Relaxed structures from a DFT study of the etch step (*Si)2(*SiF)SiF + HF(g) → (*Si)2SiF2 + *SiHF (HF breaking the Si-Si dimer bond; biaxially strained by +2%) on Si(100)-(2×1), with one F on each dimer atom

They can include metastable forms, forms that only their symmetry keeps from distorting, and reference structures, such as a clean host or a free molecule. Many lattices were held, and may come from another functional. Learned potentials proposed many of the starting structures, and made any amorphous part.

A slab (9 F, 17 H and 56 Si atoms), relaxed in r2SCAN+rVV10 with the first 32 atoms held:
82
Lattice="11.089 0 0 0 11.089 0 0 0 25" pbc="T T F"
H 0.822 0.822 6.004
H 6.364 0.82 6
H 1.951 1.951 6.004
H 7.497 1.952 6
H 3.594 3.594 6.004
H 9.137 3.592 6
H 4.723 4.723 6.004
H 10.269 4.724 6
H 0.82 6.364 6
H 6.366 6.366 6.004
H 1.952 7.497 6
H 7.495 7.495 6.004
H 3.592 9.137 6
H 9.138 9.138 6.004
H 4.724 10.269 6
H 10.267 10.267 6.004
Si 0 0 6.927
Si 5.545 0 6.927
Si 2.772 2.772 6.927
Si 8.317 2.772 6.927
Si 0 5.545 6.927
Si 5.545 5.545 6.927
Si 2.772 8.317 6.927
Si 8.317 8.317 6.927
Si 4.158 1.386 8.286
Si 9.703 1.386 8.286
Si 1.386 4.158 8.286
Si 6.931 4.158 8.286
Si 4.158 6.931 8.286
Si 9.703 6.931 8.286
Si 1.386 9.703 8.286
Si 6.931 9.703 8.286
Si 8.296 0.023 9.617
Si 5.566 2.753 9.619
Si 11.067 2.793 9.618
Si 8.334 5.524 9.617
Si 2.753 5.565 9.619
Si 0.024 8.296 9.618
Si 5.522 8.337 9.618
Si 2.794 11.065 9.617
Si 1.386 1.382 10.87
Si 4.162 4.162 10.878
Si 6.927 6.93 10.875
Si 9.705 9.706 10.87
Si 6.93 1.388 11.031
Si 9.698 4.159 11.027
Si 1.392 6.932 11.032
Si 4.158 9.7 11.032
Si 0.001 0 12.176
Si 2.772 2.769 12.165
Si 5.543 5.551 12.189
Si 8.318 8.319 12.163
Si 8.311 2.776 12.408
Si 11.086 5.546 12.393
Si 2.78 8.312 12.416
Si 5.547 11.084 12.401
Si 9.765 1.322 13.636
Si 4.088 1.441 13.631
Si 1.444 4.089 13.615
Si 9.634 6.998 13.622
Si 6.999 9.63 13.63
Si 1.32 9.766 13.64
Si 6.866 4.231 13.652
Si 4.231 6.867 13.669
Si 2.238 0.529 14.804
Si 0.524 2.251 14.798
Si 4.995 3.301 14.782
Si 3.271 5.015 14.806
Si 7.812 6.073 14.828
Si 6.087 7.797 14.837
Si 10.558 8.84 14.801
Si 8.84 10.561 14.799
F 2.609 0.177 16.325
F 0.166 2.628 16.316
F 5.361 2.933 16.327
F 2.818 5.336 16.31
F 8.31 5.678 16.3
F 5.721 8.255 16.326
F 10.916 8.466 16.319
F 8.467 10.93 16.317
F 5.583 5.509 16.859
H 5.634 4.631 17.165

A slab (9 F, 17 H and 56 Si atoms), relaxed in r2SCAN+rVV10 with the first 32 atoms held:
82
Lattice="11.089 0 0 0 11.089 0 0 0 25" pbc="T T F"
H 0.822 0.822 6.004
H 6.364 0.82 6
H 1.951 1.951 6.004
H 7.497 1.952 6
H 3.594 3.594 6.004
H 9.137 3.592 6
H 4.723 4.723 6.004
H 10.269 4.724 6
H 0.82 6.364 6
H 6.366 6.366 6.004
H 1.952 7.497 6
H 7.495 7.495 6.004
H 3.592 9.137 6
H 9.138 9.138 6.004
H 4.724 10.269 6
H 10.267 10.267 6.004
Si 0 0 6.927
Si 5.545 0 6.927
Si 2.772 2.772 6.927
Si 8.317 2.772 6.927
Si 0 5.545 6.927
Si 5.545 5.545 6.927
Si 2.772 8.317 6.927
Si 8.317 8.317 6.927
Si 4.158 1.386 8.286
Si 9.703 1.386 8.286
Si 1.386 4.158 8.286
Si 6.931 4.158 8.286
Si 4.158 6.931 8.286
Si 9.703 6.931 8.286
Si 1.386 9.703 8.286
Si 6.931 9.703 8.286
Si 8.294 0.022 9.618
Si 5.564 2.752 9.62
Si 11.068 2.794 9.618
Si 8.34 5.523 9.617
Si 2.752 5.564 9.619
Si 0.021 8.293 9.618
Si 5.523 8.339 9.618
Si 2.792 11.071 9.617
Si 1.386 1.389 10.876
Si 4.155 4.156 10.88
Si 6.933 6.93 10.871
Si 9.702 9.702 10.87
Si 6.929 1.387 11.032
Si 9.705 4.159 11.032
Si 1.385 6.926 11.033
Si 4.158 9.708 11.028
Si 2.765 2.775 12.188
Si 5.548 5.544 12.171
Si 8.317 8.317 12.172
Si 11.087 11.088 12.167
Si 5.54 0.006 12.409
Si 8.32 2.77 12.404
Si 0.004 5.537 12.415
Si 2.771 8.321 12.397
Si 9.775 1.319 13.633
Si 6.875 4.229 13.639
Si 4.227 6.873 13.621
Si 9.64 6.998 13.636
Si 6.995 9.64 13.634
Si 1.32 9.772 13.628
Si 4.085 1.453 13.652
Si 1.448 4.086 13.669
Si 2.245 0.51 14.831
Si 0.519 2.232 14.84
Si 5.014 3.321 14.789
Si 3.298 5.046 14.81
Si 7.791 6.081 14.807
Si 6.069 7.795 14.801
Si 10.564 8.846 14.803
Si 8.843 10.564 14.801
F 2.645 0.021 16.305
F 0.062 2.595 16.33
F 5.379 2.951 16.333
F 2.972 5.501 16.312
F 8.149 5.717 16.328
F 5.701 8.16 16.32
F 10.93 8.481 16.322
F 8.472 10.933 16.318
F 2.804 2.741 16.908
H 3.689 2.686 17.194

A slab (9 F, 17 H and 56 Si atoms), relaxed in r2SCAN+rVV10 with the first 32 atoms held:
82
Lattice="11.089 0 0 0 11.089 0 0 0 25" pbc="T T F"
H 0.822 0.822 6.004
H 6.364 0.82 6
H 1.951 1.951 6.004
H 7.497 1.952 6
H 3.594 3.594 6.004
H 9.137 3.592 6
H 4.723 4.723 6.004
H 10.269 4.724 6
H 0.82 6.364 6
H 6.366 6.366 6.004
H 1.952 7.497 6
H 7.495 7.495 6.004
H 3.592 9.137 6
H 9.138 9.138 6.004
H 4.724 10.269 6
H 10.267 10.267 6.004
Si 0 0 6.927
Si 5.544 0 6.927
Si 2.772 2.772 6.927
Si 8.317 2.772 6.927
Si 0 5.544 6.927
Si 5.544 5.544 6.927
Si 2.772 8.317 6.927
Si 8.317 8.317 6.927
Si 4.158 1.386 8.286
Si 9.703 1.386 8.286
Si 1.386 4.158 8.286
Si 6.931 4.158 8.286
Si 4.158 6.931 8.286
Si 9.703 6.931 8.286
Si 1.386 9.703 8.286
Si 6.931 9.703 8.286
Si 8.298 0.02 9.621
Si 5.568 2.749 9.62
Si 11.082 2.787 9.619
Si 8.324 5.528 9.616
Si 2.75 5.567 9.618
Si 0.018 8.299 9.619
Si 5.53 8.324 9.619
Si 2.789 11.082 9.617
Si 1.405 1.401 10.909
Si 4.159 4.159 10.873
Si 6.917 6.912 10.908
Si 9.704 9.703 10.883
Si 6.933 1.386 11.034
Si 9.7 4.156 10.996
Si 1.384 6.933 11.028
Si 4.162 9.708 10.996
Si 0.006 0.004 12.187
Si 2.805 2.802 12.218
Si 5.516 5.512 12.219
Si 8.314 8.311 12.185
Si 8.338 2.781 12.386
Si 11.06 5.539 12.374
Si 2.779 8.346 12.372
Si 5.538 11.069 12.386
Si 9.762 1.317 13.645
Si 4.104 1.426 13.642
Si 1.4 4.092 13.622
Si 6.891 4.213 13.645
Si 4.226 6.918 13.622
Si 9.643 6.993 13.643
Si 7.002 9.643 13.643
Si 1.325 9.762 13.643
Si 2.247 0.517 14.817
Si 0.514 2.236 14.819
Si 7.801 6.071 14.818
Si 6.082 7.804 14.819
Si 10.567 8.839 14.808
Si 8.854 10.552 14.813
Si 5.668 2.648 14.942
Si 2.706 5.611 14.869
F 6.782 1.532 15.315
F 1.671 6.645 15.52
F 3.436 4.882 16.085
H 5.15 3.165 16.224
F 2.618 0.171 16.339
F 0.167 2.616 16.339
F 8.151 5.699 16.34
F 5.703 8.154 16.338
F 10.877 8.53 16.348
F 8.565 10.84 16.361
